Relaxed point defects in ZnWN2 (P63/mmc)

Each is one defect in a periodic cell, named by the atoms that it adds and removes. Nearby atoms may have rearranged, and its site needn't be the most stable one. Unless it was free, the lattice is the bulk crystal's, which may come from another functional.

N in place of one W atom (N49W23Zn24, charge -4, atomic moments summing to 0.9 μB), loosely relaxed in r2SCAN:
96
Lattice="8.7109 5.0293 0 0 10.0585 0 0 0 10.7675" pbc="T T T"
Zn 4.271 2.47 0.005
Zn 2.82 4.979 0.003
Zn 4.417 7.525 0.034
Zn 1.486 7.587 0.024
Zn 7.336 7.612 0.038
Zn 0.094 10.096 0.041
Zn 5.861 10.074 0.025
Zn 7.272 12.638 0.035
Zn 1.285 2.414 0.352
N 7.149 5.814 1.262
N 8.699 8.616 1.295
N 1.654 10.764 1.293
N 2.931 3.37 1.377
N 5.809 3.371 1.397
N 1.476 5.935 1.38
N 4.369 5.863 1.4
N 2.983 8.35 1.39
N 5.893 8.369 1.407
N 0.026 8.469 1.411
N 4.428 10.891 1.387
N 7.27 10.979 1.396
N 7.932 6.262 2.345
W 1.463 4.217 2.684
W 4.348 4.189 2.694
W 7.211 4.279 2.727
W 5.855 6.626 2.728
W 2.917 6.716 2.679
W 0.016 6.773 2.689
W 1.55 9.246 2.689
W 4.424 9.205 2.689
W 7.331 9.283 2.688
W 2.934 11.736 2.686
W 5.823 11.747 2.682
N 2.928 3.368 3.999
N 1.474 5.929 3.984
N 4.313 5.876 3.963
N 2.985 8.347 3.984
N 0.05 8.44 3.985
N 5.88 8.406 3.987
N 4.425 10.886 3.983
N 7.273 10.981 3.98
N 5.798 13.376 3.967
N 0.002 3.55 4.059
N 1.636 10.788 4.069
N 6.919 5.677 4.335
Zn 1.344 2.446 5.1
Zn 8.698 5.174 5.163
Zn 7.378 7.463 5.165
Zn 2.814 5.011 5.364
Zn 4.437 7.506 5.363
Zn 1.46 7.606 5.368
Zn 2.925 10.027 5.406
Zn 5.867 10.039 5.368
Zn 8.697 10.084 5.401
Zn 4.295 12.502 5.364
Zn 7.272 12.666 5.365
Zn 5.657 4.943 5.543
N 2.889 1.687 6.784
N 1.449 4.183 6.783
N 4.33 4.181 6.793
N 2.895 6.7 6.777
N 5.776 6.735 6.819
N 8.7 6.703 6.791
N 1.426 9.202 6.79
N 4.333 9.216 6.773
N 7.228 9.215 6.788
N 5.792 11.736 6.778
N 8.694 11.724 6.773
N 7.266 14.215 6.819
W 1.436 0.839 8.07
W 2.877 3.341 8.078
W 1.442 5.862 8.075
W 4.334 5.873 8.093
W 7.25 5.867 8.078
W 2.887 8.373 8.08
W 5.792 8.379 8.082
W 8.7 8.374 8.07
W 4.341 10.899 8.076
W 7.24 10.894 8.079
W 5.798 13.396 8.093
W 8.697 13.405 8.084
N 2.888 1.681 9.358
N 1.444 4.179 9.358
N 4.33 4.179 9.383
N 7.251 4.186 9.391
N 2.891 6.698 9.388
N 5.793 6.707 9.39
N 8.702 6.704 9.366
N 1.43 9.201 9.369
N 4.339 9.219 9.385
N 7.231 9.217 9.367
N 5.792 11.732 9.388
N 8.696 11.726 9.387
Zn 5.709 4.976 10.71
Zn 0.026 5.089 10.743
Zn 2.969 10.051 10.741

N in place of one W atom (N49W23Zn24, charge -6, atomic moments summing to 0.9 μB), loosely relaxed in r2SCAN:
96
Lattice="8.7109 5.0293 0 0 10.0585 0 0 0 10.7675" pbc="T T T"
Zn 2.795 4.997 0.037
Zn 4.466 7.497 0.004
Zn 1.482 7.617 0.019
Zn 2.935 10.039 0.003
Zn 5.903 9.985 0.005
Zn 4.306 12.509 0.02
Zn 7.231 12.681 0.037
Zn 1.336 2.465 0.222
Zn 8.695 5.15 0.222
Zn 7.489 7.41 0.561
N 0.138 3.756 1.175
N 6.979 5.546 1.175
N 5.752 8.412 1.319
N 1.58 10.822 1.324
N 2.921 3.35 1.397
N 4.309 5.851 1.393
N 1.513 5.967 1.406
N 0.012 8.366 1.395
N 2.935 8.377 1.398
N 4.376 10.871 1.399
N 7.249 10.944 1.392
N 5.751 13.309 1.405
W 4.34 4.164 2.691
W 1.482 4.266 2.69
W 5.844 6.607 2.687
W 0.015 6.731 2.691
W 2.928 6.732 2.69
N 7.635 7.327 2.676
W 1.472 9.24 2.692
W 4.383 9.203 2.688
W 7.362 9.238 2.687
W 2.896 11.703 2.692
W 5.798 11.701 2.69
W 7.21 14.182 2.691
N 2.923 3.349 3.986
N 4.314 5.849 3.985
N 1.514 5.964 3.976
N 0.014 8.364 3.988
N 2.942 8.373 3.984
N 5.761 8.408 4.045
N 4.383 10.867 3.984
N 7.253 10.941 3.986
N 5.755 13.31 3.977
N 1.584 10.821 4.064
N 0.138 3.75 4.204
N 6.985 5.549 4.204
Zn 7.505 7.402 4.796
Zn 1.345 2.468 5.169
Zn 8.699 5.145 5.166
Zn 2.803 4.997 5.345
Zn 7.236 12.676 5.346
Zn 4.474 7.497 5.369
Zn 1.486 7.613 5.363
Zn 2.938 10.038 5.379
Zn 5.906 9.979 5.369
Zn 4.312 12.509 5.361
Zn 5.684 4.997 5.491
Zn 8.677 10.183 5.49
N 0.029 1.661 6.794
N 1.515 4.168 6.797
N 4.382 4.167 6.775
N 0.035 6.697 6.775
N 2.934 6.695 6.766
N 5.818 6.705 6.802
N 1.47 9.201 6.781
N 4.36 9.219 6.771
N 7.266 9.214 6.802
N 2.931 11.731 6.781
N 5.833 11.717 6.766
N 7.311 14.208 6.797
W 0.022 3.334 8.074
W 2.929 3.333 8.074
W 1.495 5.851 8.073
W 4.38 5.863 8.074
W 7.288 5.86 8.074
W 0.03 8.372 8.074
W 2.925 8.37 8.072
W 5.834 8.368 8.072
W 1.469 10.888 8.075
W 4.379 10.886 8.072
W 7.276 10.88 8.073
W 5.845 13.384 8.074
N 5.82 6.705 9.344
N 7.267 9.212 9.344
N 0.028 1.661 9.357
N 1.516 4.167 9.35
N 4.381 4.164 9.371
N 0.037 6.699 9.37
N 2.935 6.695 9.381
N 1.472 9.2 9.368
N 4.36 9.219 9.371
N 2.933 11.73 9.368
N 5.834 11.715 9.381
N 7.314 14.208 9.351
Zn 5.677 4.995 10.657
Zn 8.675 10.187 10.656

Zn in place of one N atom (N47W24Zn25, charge +1, atomic moments summing to 1.8 μB), loosely relaxed in r2SCAN:
96
Lattice="8.7109 5.0293 0 0 10.0585 0 0 0 10.7675" pbc="T T T"
Zn 4.354 2.516 0.004
Zn 2.908 5.022 0.001
Zn 1.446 7.543 0.005
Zn 4.363 7.545 0.004
Zn 5.811 10.05 0.007
Zn 7.268 12.572 0.001
N 2.908 3.348 1.378
N 1.45 5.86 1.383
N 4.359 5.863 1.383
N 7.259 5.861 1.38
N -0.001 8.37 1.383
N 2.903 8.377 1.386
N 5.802 8.377 1.386
N 8.709 8.374 1.379
N 1.448 10.889 1.381
N 4.354 10.888 1.385
N 7.26 10.887 1.387
N 5.809 13.406 1.382
W 0.002 1.67 2.694
W 1.451 4.183 2.674
W 4.365 4.19 2.673
W 0 6.687 2.677
W 2.901 6.699 2.675
W 5.808 6.698 2.677
W 1.452 9.214 2.676
W 4.343 9.22 2.678
W 7.261 9.212 2.678
W 2.901 11.728 2.674
W 5.806 11.73 2.675
W 7.259 14.242 2.674
N 2.931 3.36 3.929
N 0.002 8.343 3.941
N 5.781 8.391 3.946
N 1.437 0.838 3.977
N 0.003 3.33 3.973
N 1.46 5.848 3.978
N 4.363 5.867 3.975
N 7.272 5.865 3.974
N 2.894 8.373 3.979
N 4.35 10.9 3.979
N 7.256 10.879 3.977
N 5.82 13.406 3.974
Zn 1.862 2.757 5.412
Zn 0.002 4.918 5.367
Zn 3.014 5.137 5.385
Zn 5.866 5.059 5.367
Zn 1.46 7.426 5.387
Zn 4.241 7.622 5.395
Zn 6.91 7.712 5.384
Zn 2.806 10.116 5.37
Zn 5.706 10.108 5.391
Zn 7.258 12.418 5.387
Zn 4.498 12.611 5.385
Zn 8.677 14.675 5.38
Zn 0.04 1.685 6.217
N 4.343 4.192 6.783
N 1.462 4.252 6.793
N 2.898 6.713 6.802
N 5.747 6.708 6.793
N 1.481 9.186 6.791
N 4.357 9.224 6.795
N 7.229 9.271 6.793
N 2.956 11.724 6.796
N 5.802 11.737 6.801
N 8.707 11.747 6.788
N 7.215 14.214 6.787
W 5.799 3.349 8.091
W 2.907 3.357 8.091
W 1.451 5.88 8.094
W 4.346 5.87 8.091
W 7.225 5.855 8.068
W 2.904 8.38 8.097
W 5.799 8.389 8.092
W 8.706 8.431 8.08
W 1.492 10.875 8.086
W 4.363 10.902 8.099
W 7.255 10.908 8.092
W 8.709 13.411 8.087
N 8.71 6.71 9.344
N 2.918 1.69 9.393
N 1.465 4.199 9.388
N 4.354 4.194 9.381
N 2.902 6.704 9.389
N 5.799 6.713 9.386
N 1.448 9.204 9.391
N 4.357 9.222 9.389
N 7.246 9.233 9.39
N 5.811 11.743 9.39
N 8.709 11.742 9.382
N 7.261 14.245 9.382
Zn 1.439 2.505 10.751
Zn 0.004 5.016 10.763
Zn 5.819 5.032 10.76
Zn 8.709 5.046 10.752
Zn 7.275 7.531 10.757
Zn 2.899 10.059 10.765

Zn in place of one N atom (N47W24Zn25, charge +3), loosely relaxed in r2SCAN:
96
Lattice="8.7109 5.0293 0 0 10.0585 0 0 0 10.7675" pbc="T T T"
Zn 0.001 0.007 0.008
Zn 1.445 2.504 0.009
Zn 4.358 2.517 0.027
Zn 2.904 5.029 0.027
Zn 5.809 5.03 0.029
Zn 1.45 7.539 0.026
Zn 4.356 7.542 0.029
Zn 7.27 7.533 0.007
Zn 2.909 10.054 0.03
Zn 5.808 10.057 0.029
Zn 8.71 10.055 0.029
Zn 7.258 12.57 0.027
N 0.006 3.353 1.382
N 2.922 3.351 1.388
N 1.464 5.857 1.399
N 4.369 5.866 1.4
N 7.262 5.858 1.383
N 0.008 8.364 1.39
N 2.912 8.376 1.398
N 5.809 8.379 1.396
N 1.464 10.886 1.382
N 4.364 10.89 1.399
N 7.266 10.882 1.402
N 5.821 13.401 1.397
W 0.01 1.669 2.647
W 1.464 4.175 2.683
W 4.383 4.191 2.686
W 0.01 6.681 2.688
W 2.912 6.701 2.687
W 5.821 6.707 2.689
W 1.455 9.209 2.684
W 4.35 9.221 2.691
W 7.264 9.205 2.689
W 2.911 11.735 2.683
W 5.816 11.727 2.687
W 7.276 14.24 2.683
N 2.933 3.353 3.934
N 0.012 8.353 3.938
N 1.44 0.843 3.977
N 0.013 3.314 3.982
N 1.473 5.829 3.99
N 4.387 5.873 3.989
N 7.298 5.873 3.983
N 2.888 8.38 3.992
N 5.798 8.384 3.956
N 4.346 10.908 3.992
N 7.267 10.863 3.993
N 5.848 13.41 3.989
Zn 0.047 1.659 5.32
Zn 0.004 4.921 5.353
Zn 5.903 5.082 5.352
Zn 3.086 5.174 5.385
Zn 1.48 7.341 5.378
Zn 4.197 7.648 5.39
Zn 2.812 10.116 5.359
Zn 5.652 10.151 5.39
Zn 7.23 12.353 5.388
Zn 4.549 12.648 5.374
Zn 2.019 2.865 5.542
Zn 6.766 7.825 5.536
Zn 8.695 14.438 5.537
N 1.411 4.231 6.827
N 4.319 4.183 6.802
N 7.206 4.2 6.823
N 2.889 6.715 6.818
N 5.771 6.693 6.826
N 1.474 9.226 6.827
N 4.356 9.22 6.807
N 7.25 9.257 6.826
N 2.908 11.709 6.827
N 5.79 11.741 6.818
N 8.699 11.767 6.804
W 2.887 3.359 8.125
W 5.787 3.358 8.105
W 1.437 5.88 8.106
W 4.336 5.863 8.104
W 7.235 5.871 8.082
W 2.898 8.389 8.109
W 5.792 8.389 8.125
W 8.692 8.401 8.085
W 1.453 10.894 8.087
W 4.346 10.897 8.109
W 7.252 10.913 8.106
W 8.696 13.422 8.124
N 2.88 1.671 9.397
N 1.422 4.19 9.396
N 4.343 4.194 9.399
N 7.243 4.218 9.394
N 2.892 6.706 9.398
N 5.809 6.695 9.392
N 8.699 6.711 9.355
N 1.444 9.243 9.397
N 4.347 9.224 9.402
N 7.266 9.223 9.394
N 5.798 11.745 9.398
N 8.701 11.744 9.401

Zn in place of one N atom (N47W24Zn25, charge -1), loosely relaxed in r2SCAN:
96
Lattice="8.7109 5.0293 0 0 10.0585 0 0 0 10.7675" pbc="T T T"
Zn 4.349 2.518 0.016
Zn 2.903 5.017 0.013
Zn 4.368 7.545 0.015
Zn 1.446 7.55 0.016
Zn 5.812 10.048 0.015
Zn 7.269 12.58 0.014
N 1.449 0.842 1.372
N 0.005 3.348 1.368
N 2.914 3.356 1.385
N 5.81 3.355 1.386
N 1.453 5.87 1.386
N 4.362 5.864 1.387
N 7.269 5.869 1.37
N 0.005 8.377 1.388
N 2.912 8.386 1.39
N 5.809 8.385 1.388
N 4.359 10.893 1.389
N 7.268 10.898 1.387
W 0.006 1.678 2.697
W 2.904 1.676 2.674
W 1.454 4.189 2.673
W 4.367 4.194 2.686
W 7.263 4.194 2.675
W 0.006 6.698 2.688
W 2.908 6.705 2.681
W 5.818 6.702 2.675
W 1.458 9.224 2.676
W 4.357 9.223 2.688
W 7.271 9.218 2.674
W 5.813 11.735 2.681
N 0.008 3.362 3.944
N 7.257 5.862 3.947
N 1.463 10.896 3.947
N 2.916 3.356 3.957
N 1.465 5.86 3.985
N 4.365 5.871 3.983
N 0.009 8.377 3.961
N 2.906 8.38 3.983
N 5.815 8.384 3.962
N 4.359 10.903 3.982
N 7.263 10.892 3.983
N 5.82 13.408 3.985
Zn 3.011 5.111 5.403
Zn 5.91 5.094 5.376
Zn 1.446 7.411 5.404
Zn 4.226 7.614 5.408
Zn 8.699 9.898 5.384
Zn 2.749 10.135 5.391
Zn 5.685 10.115 5.404
Zn 7.245 12.424 5.407
Zn 4.475 12.623 5.403
Zn 1.806 2.731 5.462
Zn 6.906 7.717 5.475
Zn 8.673 14.682 5.468
Zn 0.017 1.674 6.27
N 4.354 4.191 6.806
N 1.501 4.308 6.793
N 2.9 6.707 6.831
N 5.675 6.693 6.794
N 1.522 9.114 6.795
N 4.354 9.218 6.814
N 7.198 9.336 6.794
N 3.028 11.721 6.794
N 5.801 11.732 6.831
N 8.708 11.733 6.807
N 7.179 14.144 6.792
W 7.212 5.841 8.017
W 8.706 8.434 8.021
W 1.5 10.866 8.027
W 2.918 3.358 8.098
W 1.455 5.879 8.12
W 4.341 5.863 8.118
W 0 8.363 8.099
W 2.911 8.369 8.124
W 5.796 8.386 8.103
W 4.367 10.892 8.124
W 7.255 10.911 8.119
W 5.801 13.399 8.119
N 0 1.674 9.278
N 2.909 1.688 9.392
N 1.464 4.182 9.387
N 4.349 4.185 9.411
N -0.001 6.711 9.414
N 2.905 6.7 9.425
N 5.805 6.712 9.392
N 1.443 9.205 9.393
N 4.362 9.213 9.42
N 7.248 9.219 9.393
N 5.809 11.734 9.425
N 7.271 14.242 9.388
Zn 0 0.025 10.723
Zn 1.431 2.501 10.723
Zn 7.286 7.53 10.721
Zn 0.001 5.008 10.752
Zn 5.827 5.04 10.751
Zn 2.889 10.068 10.755

Zn in place of one N atom (N47W24Zn25, charge -3), loosely relaxed in r2SCAN:
96
Lattice="8.7109 5.0293 0 0 10.0585 0 0 0 10.7675" pbc="T T T"
Zn 4.358 2.524 0.005
Zn 2.913 5.021 0.004
Zn 1.446 7.537 0.006
Zn 4.353 7.554 0.004
Zn 5.798 10.055 0.005
Zn 7.27 12.569 0.004
N 0 3.364 1.344
N 7.25 5.861 1.344
N 1.46 10.892 1.347
N 5.793 3.348 1.383
N 2.917 3.361 1.379
N 1.448 5.881 1.383
N 4.344 5.859 1.384
N 2.913 8.378 1.385
N 5.792 8.39 1.379
N 4.364 10.891 1.385
N 7.261 10.91 1.384
N 8.71 13.396 1.38
W 0 1.677 2.652
W 1.451 4.201 2.651
W 4.362 4.194 2.691
W 7.25 4.186 2.653
W 0.001 6.7 2.692
W 2.904 6.705 2.691
W 5.799 6.699 2.651
W 1.461 9.215 2.656
W 4.353 9.223 2.692
W 7.26 9.231 2.652
W 2.913 11.729 2.655
W 5.81 11.733 2.691
N 0.002 3.392 3.888
N 7.228 5.846 3.889
N 1.483 10.879 3.898
N 2.908 3.355 3.965
N 1.454 5.858 3.99
N 4.363 5.871 3.992
N 0.001 8.378 3.967
N 2.896 8.384 3.992
N 5.806 8.384 3.964
N 4.351 10.904 3.991
N 7.26 10.888 3.992
N 5.815 13.413 3.99
Zn 1.61 2.595 5.286
Zn 7.102 7.617 5.285
Zn 8.704 14.903 5.302
Zn 2.951 5.055 5.417
Zn 5.922 5.097 5.422
Zn 1.449 7.479 5.417
Zn 4.304 7.575 5.417
Zn 8.707 9.898 5.427
Zn 2.784 10.123 5.429
Zn 5.756 10.076 5.416
Zn 7.26 12.506 5.417
Zn 4.408 12.598 5.417
Zn 0.003 1.68 6.485
N 4.352 4.186 6.796
N 1.478 4.275 6.815
N 0.004 6.712 6.799
N 2.906 6.706 6.806
N 5.723 6.69 6.808
N 1.51 9.156 6.813
N 4.364 9.217 6.8
N 7.23 9.302 6.813
N 2.988 11.716 6.813
N 5.808 11.732 6.805
N 7.202 14.185 6.81
W 2.907 3.349 8.094
W 7.213 5.844 8.117
W 1.461 5.882 8.115
W 4.34 5.863 8.112
W 0.005 8.381 8.096
W 2.919 8.367 8.117
W 5.811 8.379 8.098
W 8.707 8.436 8.122
W 1.502 10.867 8.12
W 4.375 10.893 8.118
W 7.256 10.915 8.114
W 5.8 13.396 8.112
N 0.001 1.675 9.392
N 1.495 4.209 9.423
N 4.351 4.183 9.401
N 0.004 6.715 9.405
N 2.908 6.702 9.422
N 5.77 6.724 9.425
N 1.457 9.171 9.425
N 4.367 9.214 9.409
N 7.222 9.245 9.426
N 5.812 11.735 9.422
N 2.947 11.756 9.424
N 7.264 14.204 9.423
Zn 0.001 0.008 10.731
Zn 1.445 2.508 10.731
Zn 0 5.021 10.738
Zn 5.814 5.033 10.736
Zn 7.265 7.54 10.731
Zn 2.898 10.061 10.74

Zn in place of one N atom (N47W24Zn25, charge +2, atomic moments summing to 0.9 μB), loosely relaxed in r2SCAN:
96
Lattice="8.7109 5.0293 0 0 10.0585 0 0 0 10.7675" pbc="T T T"
Zn 4.355 2.517 0.024
Zn 0.005 5.017 0.02
Zn 2.902 5.021 0.021
Zn 5.818 5.029 0.019
Zn 1.449 7.54 0.026
Zn 4.357 7.541 0.031
Zn 7.277 7.53 0
Zn 2.897 10.062 0.021
Zn 5.81 10.057 0.031
Zn 7.263 12.575 0.024
N 0.017 3.342 1.387
N 2.928 3.349 1.385
N 1.469 5.854 1.394
N 4.382 5.867 1.398
N 7.278 5.859 1.389
N 0.016 8.365 1.388
N 2.918 8.373 1.399
N 5.821 8.374 1.399
N 1.466 10.888 1.383
N 4.373 10.888 1.398
N 7.274 10.876 1.4
N 5.831 13.405 1.394
W 0.021 1.666 2.67
W 1.477 4.175 2.681
W 4.387 4.189 2.682
W 0.018 6.68 2.685
W 2.921 6.694 2.685
W 5.835 6.703 2.694
W 1.465 9.211 2.683
W 4.36 9.218 2.691
W 7.276 9.2 2.694
W 2.92 11.729 2.681
W 5.826 11.727 2.685
W 7.287 14.238 2.685
N 2.945 3.351 3.934
N 0.022 8.35 3.941
N 1.454 0.841 3.98
N 0.037 3.315 3.989
N 1.479 5.833 3.988
N 4.392 5.866 3.987
N 7.311 5.861 3.991
N 2.903 8.373 3.989
N 5.814 8.379 3.963
N 4.361 10.904 3.989
N 7.277 10.868 3.989
N 5.849 13.408 3.987
Zn 5.912 5.089 5.349
Zn 0 4.912 5.351
Zn 3.084 5.17 5.387
Zn 1.475 7.345 5.384
Zn 4.196 7.648 5.405
Zn 2.799 10.12 5.365
Zn 5.644 10.15 5.404
Zn 7.233 12.356 5.39
Zn 4.545 12.652 5.382
Zn 0.025 1.664 5.456
Zn 2.009 2.848 5.527
Zn 8.71 14.453 5.535
Zn 6.771 7.832 5.568
N 1.401 4.233 6.808
N 4.314 4.19 6.802
N 7.197 4.198 6.805
N 2.878 6.708 6.825
N 5.711 6.707 6.815
N 1.495 9.183 6.812
N 4.343 9.224 6.824
N 7.201 9.307 6.819
N 2.934 11.705 6.809
N 5.786 11.751 6.826
N 8.687 11.763 6.806
W 7.222 5.897 8.046
W 2.879 3.354 8.117
W 5.782 3.367 8.103
W 1.423 5.875 8.106
W 4.325 5.868 8.109
W 2.891 8.38 8.122
W 5.775 8.398 8.131
W 8.653 8.401 8.05
W 1.459 10.877 8.069
W 4.342 10.904 8.12
W 7.238 10.921 8.113
W 8.696 13.42 8.12
N 8.688 6.713 9.315
N 2.882 1.687 9.397
N 1.413 4.181 9.383
N 4.335 4.195 9.397
N 7.244 4.229 9.38
N 2.881 6.694 9.408
N 5.808 6.694 9.39
N 1.431 9.226 9.4
N 4.339 9.227 9.423
N 7.26 9.224 9.395
N 8.694 11.746 9.404
N 5.795 11.76 9.408
Zn 1.437 2.506 10.75
Zn 8.708 5.044 10.753

Zn in place of one N atom (N47W24Zn25, charge -2, atomic moments summing to 0.9 μB), loosely relaxed in r2SCAN:
96
Lattice="8.7109 5.0293 0 0 10.0585 0 0 0 10.7675" pbc="T T T"
Zn 4.352 2.517 0.01
Zn 2.906 5.018 0.008
Zn 1.448 7.546 0.011
Zn 4.365 7.546 0.009
Zn 5.809 10.05 0.01
Zn 7.27 12.578 0.008
N 1.453 0.839 1.359
N 0.003 3.355 1.357
N 2.915 3.358 1.381
N 5.803 3.352 1.384
N 1.452 5.875 1.383
N 4.355 5.861 1.384
N 7.26 5.866 1.359
N 0.002 8.373 1.383
N 2.913 8.382 1.385
N 5.802 8.387 1.383
N 4.361 10.891 1.385
N 7.265 10.903 1.384
W 0.002 1.677 2.682
W 1.454 4.195 2.663
W 4.365 4.194 2.686
W 7.258 4.19 2.664
W 0.004 6.698 2.687
W 2.909 6.706 2.683
W 5.809 6.702 2.664
W 1.46 9.222 2.665
W 4.355 9.222 2.688
W 7.264 9.223 2.663
W 2.908 11.731 2.664
W 5.812 11.732 2.683
N 0.006 3.378 3.914
N 7.241 5.853 3.917
N 1.474 10.887 3.919
N 2.914 3.354 3.959
N 1.461 5.86 3.986
N 4.364 5.87 3.987
N 0.007 8.376 3.961
N 2.901 8.383 3.986
N 5.81 8.383 3.963
N 4.355 10.902 3.986
N 7.263 10.889 3.986
N 5.818 13.409 3.987
Zn 1.74 2.695 5.416
Zn 3.005 5.097 5.404
Zn 5.935 5.107 5.391
Zn 1.44 7.426 5.404
Zn 4.244 7.615 5.409
Zn 6.973 7.684 5.42
Zn 8.697 9.874 5.396
Zn 2.727 10.149 5.404
Zn 5.69 10.1 5.405
Zn 7.254 12.436 5.409
Zn 4.455 12.624 5.403
Zn 8.676 14.755 5.418
Zn 0.016 1.674 6.376
N 4.351 4.186 6.802
N 1.492 4.293 6.8
N 0.001 6.711 6.805
N 2.903 6.707 6.817
N 5.697 6.693 6.798
N 1.516 9.133 6.805
N 4.361 9.216 6.811
N 7.212 9.32 6.8
N 3.01 11.72 6.804
N 5.806 11.731 6.817
N 7.19 14.162 6.799
W 2.914 3.355 8.098
W 7.213 5.842 8.063
W 1.458 5.881 8.115
W 4.34 5.862 8.113
W 0.002 8.372 8.1
W 2.916 8.366 8.12
W 5.803 8.383 8.103
W 8.708 8.438 8.069
W 1.501 10.866 8.075
W 4.374 10.891 8.119
W 7.256 10.913 8.115
W 5.799 13.397 8.114
N 0 1.676 9.332
N 2.929 1.692 9.407
N 1.479 4.196 9.404
N 4.351 4.184 9.405
N 0.003 6.713 9.408
N 2.907 6.7 9.422
N 5.789 6.716 9.406
N 1.451 9.188 9.408
N 4.365 9.213 9.414
N 7.238 9.232 9.408
N 5.812 11.734 9.422
N 7.267 14.224 9.404
Zn 0.001 0.019 10.729
Zn 1.436 2.504 10.729
Zn 0.002 5.016 10.745
Zn 5.82 5.035 10.745
Zn 7.278 7.533 10.73
Zn 2.895 10.063 10.748

W in place of one N atom (N47W25Zn24, charge +1), loosely relaxed in r2SCAN:
96
Lattice="8.7109 5.0293 0 0 10.0585 0 0 0 10.7675" pbc="T T T"
Zn 1.423 2.526 -0.001
Zn 8.685 5.049 -0.001
N 0.089 3.288 1.41
N 3.003 3.305 1.366
N 1.551 5.802 1.374
N 4.47 5.829 1.385
N 7.357 5.819 1.411
N 0.089 8.317 1.367
N 3.017 8.327 1.384
N 5.915 8.317 1.413
N 1.535 10.847 1.375
N 4.458 10.822 1.385
N 7.347 10.814 1.386
N 5.911 13.355 1.375
W 0.105 1.614 2.7
W 1.56 4.128 2.674
W 4.474 4.144 2.652
W 0.098 6.624 2.651
W 3.002 6.653 2.669
W 5.924 6.656 2.711
W 7.358 9.142 2.71
W 1.553 9.16 2.655
W 4.457 9.16 2.692
W 3.004 11.674 2.655
W 5.901 11.674 2.67
W 7.366 14.185 2.675
N 3.079 3.286 3.888
N 0.144 8.259 3.889
N 1.554 10.836 3.945
N 0.145 3.252 4.029
N 1.563 5.794 3.973
N 4.466 5.803 3.964
N 7.419 5.791 4.029
N 2.988 8.323 3.978
N 5.926 8.312 4.019
N 7.37 10.83 3.964
N 4.446 10.85 3.979
N 5.923 13.351 3.976
Zn 2.894 10.057 5.345
Zn 4.449 2.575 5.356
Zn 1.977 3.259 5.402
Zn 5.864 5.105 5.362
Zn 3.135 5.365 5.408
Zn 1.428 7.404 5.356
Zn 4.352 7.66 5.372
Zn 5.703 9.995 5.372
Zn 8.66 9.954 5.364
Zn 7.082 12.202 5.408
Zn 8.332 14.259 5.403
Zn 7.113 7.619 5.642
W 0.546 1.364 5.757
N 2.678 1.734 6.787
N 4.23 4.242 6.797
N 7.069 4.208 6.839
N 1.342 4.351 6.839
N 2.777 6.802 6.812
N 5.618 6.759 6.781
N 4.229 9.294 6.778
N 1.287 9.391 6.789
N 7.12 9.358 6.78
N 5.662 11.797 6.813
N 8.604 11.822 6.799
W 7.163 5.925 8.016
W 8.613 8.437 8.016
W 2.785 3.426 8.11
W 5.68 3.404 8.112
W 4.242 5.931 8.1
W 1.345 5.953 8.113
W 5.691 8.45 8.08
W 2.793 8.472 8.083
W 4.224 10.948 8.084
W 7.148 10.963 8.1
W 8.59 13.478 8.112
W 1.345 0.9 8.177
N 2.833 1.765 9.425
N 1.333 4.25 9.384
N 4.25 4.262 9.393
N 7.15 4.266 9.385
N 2.81 6.783 9.385
N 5.713 6.78 9.358
N 8.575 6.785 9.351
N 1.342 9.239 9.427
N 4.25 9.282 9.377
N 7.148 9.267 9.358
N 5.694 11.781 9.385
N 8.597 11.792 9.394
Zn 7.248 7.551 10.747
Zn 4.343 2.512 10.761
Zn 2.89 5.028 10.766
Zn 5.805 5.054 10.754
Zn 4.358 7.544 10.761
Zn 1.447 7.553 10.761
Zn 8.687 10.047 10.753
Zn 2.89 10.064 10.763
Zn 5.807 10.057 10.762
Zn 7.252 12.586 10.766
